Relaxed structures from a DFT study of an O vacancy near the interface of amorphous ZrO2 on amorphous Al2O3

They can include metastable forms and reference structures, such as a clean host or a free molecule. Learned potentials proposed many of the starting structures, and made any amorphous part.

A reaction's end (Al52H2O157Zr40), relaxed in r2SCAN under constraints:
251
Lattice="11 0 0 0 11 0 0 0 23.5601" pbc="T T T"
O 0.692 4.503 0.132
Al 3.269 7.127 0.08
Zr 0.009 6.552 0.155
Zr 4.615 2.243 0.416
Zr 1.102 9.458 0.376
O 9.596 3.087 0.513
O 3.712 5.401 0.548
O 7.065 7.242 0.51
O 2.301 0.142 0.568
Zr 8.119 1.775 0.819
O 10.084 8.28 1.046
Zr 4.475 9.973 1.042
Zr 8.023 8.906 1.071
O 1.653 7.542 1.269
O 4.367 7.764 1.411
O 8.592 10.921 1.414
O 7.429 4.974 1.59
O 0.84 1.933 1.657
O 6.301 9.809 1.772
Zr 5.344 5.781 1.866
O 4.331 1.06 1.985
O 4.995 3.657 1.994
O 10.212 5.857 2.109
Zr 10.997 3.798 2.152
O 0.757 9.799 2.389
O 6.953 1.598 2.583
O 3.326 9.858 2.711
Zr 2.081 0.589 2.757
O 1.615 4.314 3.06
Zr 10.638 8.04 3.05
O 8.492 8.927 3.119
Zr 2.967 7.918 3.253
Zr 8.281 5.33 3.396
O 3.933 6.132 3.365
O 6.639 6.694 3.371
Zr 7.418 10.771 3.47
Zr 5.186 2.371 3.58
O 9.489 3.591 3.567
O 1.246 7.048 3.914
O 3.303 1.579 4.111
O 9.082 0.732 4.185
O 6.938 3.909 4.214
O 9.386 6.946 4.391
O 0.982 0.744 4.458
O 6.04 9.547 4.462
Zr 2.661 4.985 4.601
O 4.401 3.892 4.692
Zr 7.452 7.934 4.873
Zr 8.358 2.494 5.021
O 10.898 8.955 4.959
O 6.5 1.414 5.129
O 3.418 8.384 5.169
Zr 10.413 10.829 5.511
O 1.808 3.387 5.635
O 8.457 9.68 5.628
O 7.517 5.967 5.697
Zr 2.352 1.405 5.969
Zr 5.811 4.755 5.977
Zr 10.896 7.14 6.056
O 1.587 5.905 6.158
Zr 4.772 9.444 6.156
O 4.166 0.414 6.284
O 10.043 1.963 6.277
O 10.178 5.16 6.276
O 4.151 5.922 6.395
O 7.7 3.446 6.714
O 6.507 8.307 6.668
O 1.312 10.855 6.757
O 4.866 3.269 7.197
Zr 0.723 4.114 7.197
Zr 5.77 1.434 7.438
O 1.095 8.088 7.444
Zr 8.486 5.235 7.533
O 7.796 0.81 7.642
O 9.376 7.319 7.63
Zr 7.822 9.7 7.571
O 9.936 10.455 7.567
Zr 2.874 6.904 7.652
O 1.578 2.324 7.914
O 5.833 10.365 7.932
O 6.422 5.316 7.968
O 3.773 8.74 7.997
Zr 9.561 1.615 8.257
O 10.003 3.731 8.419
Zr 0.766 9.885 8.441
O 1.509 5.454 8.54
O 4.01 1.044 8.855
Zr 5.122 4.229 9.046
O 6.2 2.428 9.227
O 4.043 6.041 9.332
O 10.997 0.736 9.526
O 8.403 9.273 9.482
Zr 4.332 10.122 9.539
O 8.612 5.586 9.568
Zr 2.26 1.794 9.783
O 3.235 3.657 9.816
O 2.208 10.487 9.777
Zr 9.51 7.445 9.872
O 0.082 8.734 10.045
O 8.943 2.176 10.136
O 5.804 8.498 10.233
O 2.298 7.431 10.272
Zr 2.094 5.322 10.475
O 0.837 3.669 10.617
Zr 9.622 4.053 10.621
O 5.88 10.983 10.679
Zr 4.352 7.326 10.96
Zr 5.682 1.934 11.15
O 5.684 4.104 11.075
O 10.723 6.049 11.056
Zr 7.32 9.613 11.197
O 3.628 9.21 11.428
Zr 10.191 0.865 11.474
O 3.758 1.592 11.452
O 8.521 7.826 11.565
Zr 1.546 8.991 11.585
O 1.326 1.425 11.75
O 8.233 0.351 11.942
O 8.309 4.455 12.147
Al 6.609 5.048 12.221
O 3.287 5.966 12.179
O 10.217 2.736 12.29
O 10.938 10.115 12.309
Al 0.928 3.155 12.361
H 5.498 7.332 12.721
Al 10.836 6.266 12.839
H 4.974 7.937 12.836
Al 2.777 1.209 12.909
O 6.484 2.073 12.984
O 1.158 7.471 12.996
Al 7.706 7.311 13.119
O 0.782 4.791 13.163
O 7.131 9.075 13.18
O 2.102 10.483 13.414
Al 8.111 1.316 13.548
O 2.251 2.874 13.552
O 9.214 6.301 13.697
Al 2.759 6.601 13.809
O 4.25 0.622 13.852
O 9.823 0.746 13.87
O 6.641 4.66 13.994
Al 8.421 4.54 14.118
Al 0.321 10.686 14.078
O 3.434 8.209 14.285
Al 5.631 1.498 14.45
O 8.64 2.815 14.472
Al 3.546 10.017 14.466
O 4.413 5.91 14.643
O 7.042 0.422 14.742
Al 1.554 4.069 14.836
O 6.787 7.355 14.932
Al 6.885 9.639 14.851
O 0.849 1.201 15.101
Al 10.223 2.126 15.095
O 1.973 5.809 15.248
Al 4.888 7.567 15.229
Al 5.436 4.643 15.266
O 10.838 3.846 15.449
O 5.19 9.481 15.423
O 10.816 9.638 15.403
O 5.235 2.851 15.535
O 8.242 9.169 15.879
O 8.423 5.213 15.957
O 3.035 10.779 15.981
Al 8.2 7.312 16.12
Al 2.179 1.327 16.245
O 2.391 3.179 16.18
O 9.976 7.077 16.405
O 9.633 1.227 16.51
Al 10.239 5.185 16.593
Al 9.326 10.425 16.557
Al 0.055 8.454 16.69
O 4.319 7.364 16.893
Al 2.256 6.241 16.993
O 5.847 4.885 17.05
Al 4.344 10.317 17.183
O 5.268 0.771 17.347
Al 5.491 2.446 17.305
O 1.623 7.91 17.342
O 7.239 2.849 17.534
Al 7.639 4.652 17.496
O 0.711 5.486 17.53
O 7.348 7.153 17.697
Al 8.5 1.658 17.755
O 10.355 9.698 17.824
O 8.025 10.976 17.83
O 2.458 1.536 17.954
Al 2.518 3.38 17.973
Al 5.614 7.641 18.029
O 9.566 4.36 18.093
O 3.18 5.173 18.082
O 5.556 9.374 18.201
O 2.984 10.066 18.409
O 4.391 3.16 18.588
Al 4.895 4.983 18.63
Al 2.134 8.648 18.874
Al 6.925 10.21 18.924
O 1.139 3.539 19.139
Al 0.126 5.046 19.21
O 7.596 5.099 19.244
O 9.114 2.053 19.331
O 5.306 6.584 19.377
Al 10.681 10.367 19.432
Al 2.66 0.497 19.462
Al 7.999 6.927 19.467
O 9.733 6.825 19.653
O 7.662 8.811 19.721
O 0.836 0.624 19.759
Al 8.792 3.828 19.773
O 0.678 8.976 19.842
O 1.119 6.229 20.157
O 3.044 7.909 20.162
O 6.68 0.413 20.275
Al 0.967 2.303 20.393
O 2.722 1.995 20.482
O 5.328 4.425 20.453
Al 3.956 3.205 20.576
Al 0.001 7.538 20.595
O 9.425 10.772 20.574
Al 8.241 1.272 20.721
O 10.231 4.237 20.735
O 3.726 10.626 20.771
Al 2.68 6.301 21.001
O 7.815 3.038 21.063
Al 5.69 6.068 21.189
O 7.256 6.921 21.195
O 2.963 4.519 21.343
Al 5.255 0.274 21.446
Al 7.227 8.66 21.427
Al 3.942 8.869 21.389
O 5.042 2.212 21.594
O 5.644 9.347 21.7
Al 6.352 3.453 21.849
O 4.301 6.945 21.946
O 0.408 2.402 22.096
O 0.035 8.059 22.297
Al 9.494 10.611 22.327
O 8.429 0.995 22.491
Al 10.306 3.845 22.546
O 6.331 5.057 22.616
O 8.377 9.274 22.605
O 1.925 6.346 22.652
O 9.378 5.495 22.941
O 3.085 8.918 23.041
Al 2.459 4.539 23.11
O 0.033 10.948 23.073
O 5.09 0.341 23.226
O 2.731 2.767 23.432
Al 1.24 1.523 23.484
O 6.562 2.69 23.505
Al 7.712 5.7 23.515

A reaction's end (Al52H2O157Zr40), relaxed in r2SCAN:
251
Lattice="11 0 0 0 11 0 0 0 23.5601" pbc="T T T"
O 0.696 4.5 0.132
Al 3.273 7.122 0.068
Zr 0.009 6.546 0.156
Zr 4.608 2.248 0.426
Zr 1.097 9.451 0.38
O 9.597 3.083 0.511
O 3.714 5.393 0.532
O 7.08 7.236 0.518
O 2.294 0.137 0.572
Zr 8.112 1.782 0.831
O 10.085 8.271 1.047
Zr 4.464 9.975 1.034
Zr 8.029 8.902 1.069
O 1.661 7.527 1.254
O 4.366 7.757 1.401
O 8.587 10.925 1.413
O 7.42 4.957 1.601
O 0.834 1.928 1.661
O 6.298 9.807 1.749
Zr 5.328 5.775 1.879
O 4.331 1.058 1.99
O 4.981 3.654 2.004
O 10.21 5.85 2.106
Zr 10.986 3.795 2.159
O 0.757 9.766 2.394
O 6.943 1.601 2.589
O 3.321 9.853 2.697
Zr 2.059 0.577 2.768
O 1.598 4.298 3.077
Zr 10.611 8.015 3.063
O 8.482 8.916 3.119
Zr 2.931 7.904 3.216
Zr 8.254 5.306 3.42
O 3.901 6.118 3.351
O 6.617 6.667 3.383
Zr 7.388 10.759 3.449
Zr 5.157 2.368 3.592
O 9.475 3.569 3.572
O 1.216 7.019 3.913
O 3.254 1.603 4.1
O 9.048 0.686 4.2
O 6.922 3.887 4.234
O 9.364 6.92 4.396
O 6.037 9.524 4.438
O 0.957 0.7 4.473
Zr 2.643 4.979 4.613
O 4.386 3.896 4.699
Zr 7.441 7.917 4.884
Zr 8.343 2.462 5.021
O 10.88 8.928 4.968
O 6.469 1.396 5.13
O 3.386 8.37 5.106
Zr 10.369 10.793 5.544
O 1.8 3.378 5.659
O 7.513 5.934 5.709
O 8.437 9.619 5.677
Zr 2.306 1.376 5.977
Zr 5.79 4.746 6.003
Zr 10.899 7.128 6.071
Zr 4.739 9.41 6.103
O 4.127 0.376 6.204
O 1.595 5.905 6.18
O 10.01 1.905 6.284
O 10.186 5.163 6.306
O 4.15 5.919 6.422
O 7.729 3.4 6.731
O 6.462 8.26 6.653
O 1.249 10.837 6.789
O 4.858 3.239 7.194
Zr 0.733 4.11 7.237
Zr 5.732 1.376 7.376
Zr 8.48 5.203 7.54
O 1.062 8.056 7.478
O 7.752 0.75 7.641
Zr 7.769 9.629 7.622
O 9.871 10.403 7.593
Zr 2.873 6.871 7.7
O 9.329 7.317 7.687
O 1.536 2.296 7.925
O 3.703 8.732 7.905
O 5.784 10.328 7.869
O 6.417 5.255 7.986
Zr 9.489 1.601 8.262
O 10.011 3.712 8.423
Zr 0.68 9.847 8.462
O 1.52 5.446 8.568
O 3.925 0.961 8.744
Zr 5.123 4.153 9.072
O 6.152 2.298 9.196
O 4.077 6.001 9.42
O 10.87 0.687 9.549
Zr 4.26 10.043 9.456
O 8.6 5.54 9.569
O 8.32 9.247 9.588
Zr 2.308 1.768 9.756
O 3.232 3.625 9.791
O 2.141 10.436 9.78
Zr 9.428 7.419 9.904
O 5.721 8.403 9.957
O 8.867 2.23 10.127
O 0.026 8.686 10.081
O 2.337 7.432 10.292
Zr 2.185 5.332 10.496
O 0.838 3.735 10.623
Zr 9.659 4.063 10.613
O 5.81 10.828 10.627
O 5.729 3.912 11.042
Zr 5.885 1.76 11.14
O 10.659 6.089 11.093
Zr 4.457 7.373 11.082
Zr 7.131 9.443 11.277
O 3.88 1.551 11.383
O 3.64 9.228 11.403
Zr 10.084 0.84 11.473
O 8.24 7.607 11.558
Zr 1.559 8.998 11.557
O 1.369 1.434 11.681
O 8.032 0.505 11.902
H 6.111 6.277 11.944
O 8.342 4.503 12.194
O 3.316 5.921 12.207
O 10.226 2.708 12.251
Al 0.944 3.133 12.324
Al 6.598 4.741 12.264
O 10.921 10.13 12.306
H 5.773 8.297 12.355
Al 2.838 1.222 12.818
Al 10.905 6.265 12.846
O 6.471 2.256 13.043
O 1.21 7.473 13.004
O 0.778 4.76 13.167
Al 7.936 7.498 13.304
O 7.675 9.267 13.332
O 2.128 10.505 13.375
O 2.278 2.862 13.511
Al 8.092 1.41 13.552
O 9.307 6.36 13.737
O 4.293 0.661 13.815
O 9.793 0.768 13.849
Al 2.824 6.618 13.803
O 6.696 4.767 14.035
Al 8.48 4.61 14.144
O 3.559 8.232 14.141
Al 0.325 10.711 14.051
Al 3.61 10.041 14.39
Al 5.617 1.589 14.462
O 8.681 2.88 14.474
O 4.472 5.962 14.634
O 7.048 0.556 14.781
Al 1.577 4.067 14.8
O 6.911 7.367 14.86
Al 7 9.786 14.882
O 0.85 1.21 15.081
Al 10.239 2.151 15.086
Al 4.983 7.635 15.141
O 2.015 5.814 15.224
Al 5.471 4.709 15.298
O 5.289 9.515 15.313
O 10.819 9.672 15.396
O 10.866 3.867 15.457
O 5.236 2.931 15.554
O 3.077 10.766 15.931
O 8.462 5.249 15.976
O 8.242 9.219 16
O 2.408 3.177 16.148
Al 2.205 1.321 16.205
Al 8.242 7.365 16.173
O 10.01 7.116 16.422
O 9.655 1.27 16.515
Al 10.261 5.201 16.598
Al 9.37 10.473 16.597
Al 0.089 8.493 16.683
O 4.407 7.459 16.815
Al 2.249 6.245 16.966
O 5.887 4.943 17.065
Al 4.358 10.335 17.17
O 5.274 0.801 17.29
Al 5.511 2.472 17.305
O 1.656 7.925 17.323
O 7.256 2.884 17.541
Al 7.669 4.688 17.516
O 0.728 5.502 17.526
O 7.37 7.17 17.711
Al 8.533 1.711 17.769
O 10.413 9.736 17.832
O 8.07 0.031 17.869
O 2.479 1.535 17.92
Al 2.541 3.381 17.941
O 3.209 5.197 18.031
Al 5.64 7.681 18.015
O 9.587 4.382 18.103
O 5.593 9.42 18.183
O 3.001 10.078 18.389
O 4.404 3.184 18.572
Al 4.908 5.015 18.623
Al 2.153 8.66 18.868
Al 6.958 10.24 18.931
O 1.169 3.549 19.12
Al 0.155 5.052 19.208
O 9.138 2.091 19.35
O 7.622 5.126 19.264
Al 2.676 0.511 19.444
O 5.312 6.618 19.359
Al 8.016 6.952 19.484
Al 10.707 10.385 19.452
O 9.747 6.855 19.663
O 7.681 8.836 19.725
O 0.857 0.645 19.752
Al 8.815 3.86 19.796
O 0.704 8.99 19.849
O 1.141 6.248 20.137
O 3.063 7.921 20.154
O 6.693 0.439 20.278
Al 0.989 2.322 20.388
O 5.336 4.45 20.435
O 2.744 2.01 20.457
Al 3.973 3.224 20.562
Al 0.023 7.552 20.599
O 9.444 10.797 20.584
Al 8.256 1.297 20.729
O 10.269 4.257 20.738
O 3.735 10.64 20.756
Al 2.695 6.311 20.997
O 7.839 3.066 21.084
Al 5.7 6.084 21.184
O 7.257 6.946 21.192
O 2.97 4.525 21.33
Al 5.259 0.294 21.443
Al 7.231 8.681 21.428
Al 3.947 8.885 21.385
O 5.056 2.231 21.58
O 5.648 9.365 21.696
Al 6.363 3.463 21.858
O 4.306 6.951 21.94
O 0.415 2.401 22.09
O 0.046 8.063 22.301
Al 9.492 10.628 22.338
O 8.423 1.006 22.497
Al 10.314 3.844 22.55
O 6.341 5.069 22.608
O 1.926 6.342 22.639
O 8.383 9.283 22.605
O 9.377 5.488 22.942
O 3.086 8.919 23.033
Al 2.459 4.536 23.099
O 0.03 10.953 23.083
O 5.072 0.354 23.219
O 2.727 2.763 23.423
Al 1.236 1.519 23.489
O 6.556 2.697 23.512
Al 7.716 5.689 23.536

A reaction's end (Al52H2O157Zr40), relaxed in r2SCAN:
251
Lattice="11 0 0 0 11 0 0 0 23.5601" pbc="T T T"
O 0.695 4.501 0.131
Al 3.271 7.127 0.076
Zr 0.013 6.551 0.154
Zr 4.616 2.244 0.415
Zr 1.104 9.456 0.374
O 9.597 3.086 0.508
O 3.716 5.401 0.544
O 7.069 7.237 0.515
O 2.302 0.141 0.569
Zr 8.119 1.776 0.816
O 10.086 8.28 1.047
Zr 4.473 9.974 1.038
Zr 8.026 8.903 1.066
O 1.658 7.543 1.261
O 4.368 7.764 1.41
O 8.59 10.922 1.414
O 7.43 4.971 1.593
O 0.839 1.932 1.657
O 6.301 9.808 1.764
Zr 5.345 5.782 1.867
O 4.335 1.061 1.985
O 4.993 3.658 1.995
O 10.212 5.857 2.111
Zr 10.992 3.798 2.151
O 0.758 9.796 2.389
O 6.956 1.603 2.585
O 3.329 9.861 2.711
Zr 2.075 0.586 2.758
O 1.61 4.311 3.062
Zr 10.641 8.037 3.053
O 8.489 8.928 3.119
Zr 2.973 7.921 3.253
Zr 8.278 5.332 3.401
O 3.935 6.132 3.367
O 6.639 6.696 3.371
Zr 7.415 10.77 3.457
Zr 5.179 2.372 3.581
O 9.483 3.589 3.567
O 1.254 7.047 3.899
O 3.292 1.583 4.108
O 9.075 0.723 4.19
O 6.931 3.912 4.213
O 9.385 6.949 4.394
O 0.977 0.74 4.464
O 6.041 9.554 4.462
Zr 2.651 4.993 4.6
O 4.39 3.891 4.694
Zr 7.447 7.94 4.878
Zr 8.35 2.489 5.017
O 10.902 8.954 4.961
O 6.491 1.42 5.135
O 3.418 8.386 5.174
Zr 10.409 10.828 5.521
O 1.801 3.398 5.642
O 8.463 9.67 5.644
O 7.513 5.969 5.694
Zr 2.343 1.414 5.97
Zr 5.805 4.755 5.972
Zr 10.873 7.151 6.072
O 1.573 5.92 6.155
Zr 4.767 9.462 6.157
O 4.16 0.434 6.285
O 10.028 1.954 6.277
O 10.171 5.161 6.28
O 4.141 5.923 6.395
O 7.688 3.443 6.712
O 6.497 8.316 6.673
O 1.308 10.866 6.774
O 4.853 3.282 7.207
Zr 0.722 4.126 7.209
Zr 5.764 1.449 7.449
O 1.084 8.101 7.448
Zr 8.485 5.226 7.527
Zr 2.866 6.924 7.632
O 9.367 7.328 7.636
Zr 7.814 9.708 7.58
O 9.936 10.457 7.582
O 7.79 0.818 7.664
O 1.566 2.333 7.918
O 5.822 10.381 7.926
O 6.414 5.316 7.952
O 3.753 8.764 7.985
Zr 9.567 1.613 8.263
O 10 3.721 8.42
O 1.494 5.483 8.541
Zr 0.769 9.888 8.459
O 3.997 1.059 8.861
Zr 5.097 4.244 9.054
O 6.189 2.468 9.242
O 4.013 6.083 9.332
O 0.011 0.743 9.535
O 8.64 5.585 9.549
O 8.393 9.284 9.492
Zr 4.331 10.123 9.55
Zr 2.252 1.801 9.786
O 3.215 3.679 9.796
H 6.322 6.402 9.758
O 2.212 10.475 9.817
Zr 9.495 7.46 9.893
O 8.944 2.169 10.146
O 0.074 8.735 10.057
O 5.769 8.594 10.197
O 2.295 7.443 10.316
Zr 2.075 5.351 10.478
H 6.491 6.356 10.502
O 0.824 3.689 10.627
Zr 9.601 4.053 10.633
O 5.88 0.036 10.669
Zr 4.405 7.307 10.977
O 5.603 4.121 11.116
O 10.698 6.07 11.082
Zr 5.656 1.966 11.16
Zr 7.289 9.643 11.2
Zr 10.196 0.865 11.484
O 3.733 1.611 11.451
O 3.671 9.162 11.455
O 8.436 7.821 11.563
Zr 1.568 8.986 11.601
O 1.312 1.436 11.766
O 8.241 0.338 11.966
O 8.247 4.457 12.136
O 3.306 5.951 12.167
O 10.203 2.747 12.297
Al 6.534 5.02 12.297
O 10.948 10.114 12.317
Al 0.917 3.171 12.368
Al 2.768 1.219 12.915
Al 10.818 6.282 12.866
O 6.494 2.087 12.982
O 1.169 7.468 13.02
Al 7.571 7.303 13.103
O 0.77 4.802 13.175
O 6.978 9.07 13.159
O 2.122 10.47 13.408
Al 8.123 1.328 13.552
O 2.252 2.89 13.551
O 9.172 6.303 13.69
O 4.266 0.627 13.826
Al 2.784 6.59 13.79
O 9.834 0.75 13.874
O 6.631 4.622 14.046
Al 8.418 4.549 14.123
O 3.567 8.19 14.145
Al 0.333 10.683 14.077
Al 5.638 1.504 14.439
Al 3.593 10.008 14.435
O 8.654 2.823 14.476
O 4.411 5.867 14.64
O 7.046 0.431 14.741
Al 1.561 4.082 14.839
Al 6.87 9.652 14.843
O 6.785 7.336 14.924
O 0.868 1.199 15.089
Al 10.237 2.128 15.098
O 1.983 5.825 15.243
Al 4.92 7.535 15.188
Al 5.415 4.609 15.302
O 5.193 9.485 15.448
O 10.83 9.637 15.402
O 10.851 3.843 15.459
O 5.225 2.813 15.567
O 8.248 9.165 15.837
O 8.434 5.213 15.961
O 3.064 10.782 15.955
Al 8.214 7.3 16.095
Al 2.199 1.326 16.232
O 2.403 3.183 16.174
O 9.99 7.074 16.393
O 9.647 1.22 16.508
Al 9.329 10.417 16.545
Al 10.251 5.185 16.597
Al 0.063 8.45 16.689
O 4.315 7.345 16.851
Al 2.278 6.245 16.988
O 5.851 4.881 17.06
Al 4.351 10.296 17.174
Al 5.5 2.411 17.336
O 1.632 7.91 17.338
O 5.288 0.737 17.428
O 7.246 2.842 17.534
Al 7.645 4.651 17.495
O 0.727 5.487 17.527
O 7.355 7.15 17.676
Al 8.509 1.65 17.751
O 10.35 9.689 17.819
O 8.024 10.969 17.811
O 2.472 1.535 17.941
Al 2.523 3.379 17.968
Al 5.611 7.616 17.998
O 9.578 4.361 18.096
O 3.191 5.166 18.082
O 5.545 9.341 18.197
O 2.978 10.062 18.392
O 4.398 3.152 18.596
Al 4.902 4.971 18.638
Al 2.134 8.648 18.874
Al 6.901 10.217 18.899
O 1.146 3.533 19.135
Al 0.136 5.04 19.206
O 7.602 5.101 19.24
O 9.118 2.049 19.327
Al 2.668 0.493 19.448
O 5.307 6.578 19.362
Al 10.681 10.364 19.425
Al 8 6.938 19.453
O 9.733 6.833 19.647
O 0.84 0.621 19.743
O 7.662 8.824 19.703
Al 8.797 3.828 19.771
O 0.679 8.974 19.839
O 1.119 6.227 20.156
O 3.046 7.906 20.158
O 6.681 0.412 20.268
Al 0.971 2.295 20.388
O 2.725 1.987 20.478
O 5.329 4.425 20.454
Al 3.956 3.201 20.577
Al 0.001 7.537 20.592
O 9.431 10.774 20.573
Al 8.241 1.269 20.715
O 10.236 4.237 20.733
O 3.73 10.622 20.759
Al 2.683 6.298 20.998
O 7.816 3.035 21.056
Al 5.697 6.072 21.182
O 7.256 6.933 21.18
O 2.963 4.515 21.34
Al 5.257 0.274 21.441
Al 7.231 8.672 21.408
Al 3.947 8.866 21.382
O 5.046 2.212 21.592
O 5.647 9.35 21.698
Al 6.356 3.454 21.845
O 4.305 6.944 21.94
O 0.411 2.398 22.092
O 0.037 8.057 22.295
Al 9.496 10.612 22.325
O 8.428 0.994 22.488
Al 10.311 3.844 22.542
O 6.343 5.06 22.607
O 1.928 6.344 22.649
O 8.378 9.274 22.6
O 9.382 5.494 22.941
O 3.089 8.918 23.036
Al 2.461 4.538 23.108
O 0.033 10.948 23.074
O 5.086 0.342 23.222
O 2.731 2.766 23.431
Al 1.241 1.522 23.484
O 6.563 2.693 23.504
Al 7.717 5.696 23.52
